Relaxed structures: I4/mmm BaO2(110) on P42/mnm TiO2(110)

3 cells of BaO2(110) on 3 of TiO2(110), with [001] along [1-11]; the film is strained by +4.8% and +0.3% in the plane and −0.8% along its normal. The learned potential PET-MAD placed the film on the substrate, for up to three pairs of terminations. DFT then relaxed up to 6 Å on each side of the interface, with the rest of the substrate held and the rest of the film rigid, and the same atoms of each slab alone.

The strained slab of I4/mmm BaO2(110) alone (21 Ba and 42 O atoms), relaxed in r2SCAN+rVV10:
63
Lattice="2.9574 6.4877 0 -5.9148 6.4877 0 0 0 30.24" pbc="T T F"
O 1.786 3.926 7.205
Ba -0.976 4.324 7.198
O -3.751 4.719 7.205
O -3.143 6.085 7.205
Ba -5.906 6.486 7.197
O 0.192 6.885 7.205
O 0.803 8.25 7.205
Ba -1.96 8.653 7.197
O -4.734 9.046 7.204
O 0.306 0.682 9.782
O -1.274 3.639 9.783
O -0.68 5.006 9.782
Ba -3.44 5.403 9.794
Ba 0.504 7.567 9.795
O -2.258 7.964 9.782
O -1.667 9.332 9.783
Ba -4.427 9.726 9.794
O -3.245 12.29 9.783
O 1.756 3.941 12.463
Ba -0.97 4.324 12.461
O -3.706 4.703 12.46
O -3.173 6.103 12.463
Ba -5.899 6.487 12.461
O 0.237 6.866 12.46
O 0.77 8.266 12.463
Ba -1.956 8.649 12.461
O -4.692 9.028 12.46
O 0.277 0.697 15.123
O -1.242 3.622 15.12
O -0.709 5.022 15.123
Ba -3.435 5.406 15.12
Ba 0.508 7.568 15.12
O -2.227 7.947 15.12
O -1.695 9.347 15.123
Ba -4.42 9.731 15.12
O -3.213 12.272 15.12
O 1.756 3.941 17.782
Ba -0.97 4.324 17.78
O -3.706 4.703 17.78
O -3.173 6.103 17.782
Ba -5.899 6.487 17.78
O 0.237 6.866 17.78
O 0.77 8.266 17.782
Ba -1.956 8.649 17.78
O -4.692 9.028 17.78
Ba -3.441 5.4 20.442
Ba 0.502 7.562 20.442
Ba -4.427 9.725 20.442
O 0.308 0.68 20.48
O -1.283 3.639 20.478
O -0.677 5.005 20.48
O -2.269 7.964 20.478
O -1.663 9.33 20.48
O -3.255 12.289 20.478
O 1.785 3.919 23.038
O -3.757 4.721 23.037
O -3.144 6.082 23.038
O 0.186 6.884 23.037
O 0.799 8.244 23.038
O -4.743 9.046 23.037
Ba -0.981 4.317 23.059
Ba -1.967 8.643 23.059
Ba -2.953 12.968 23.059
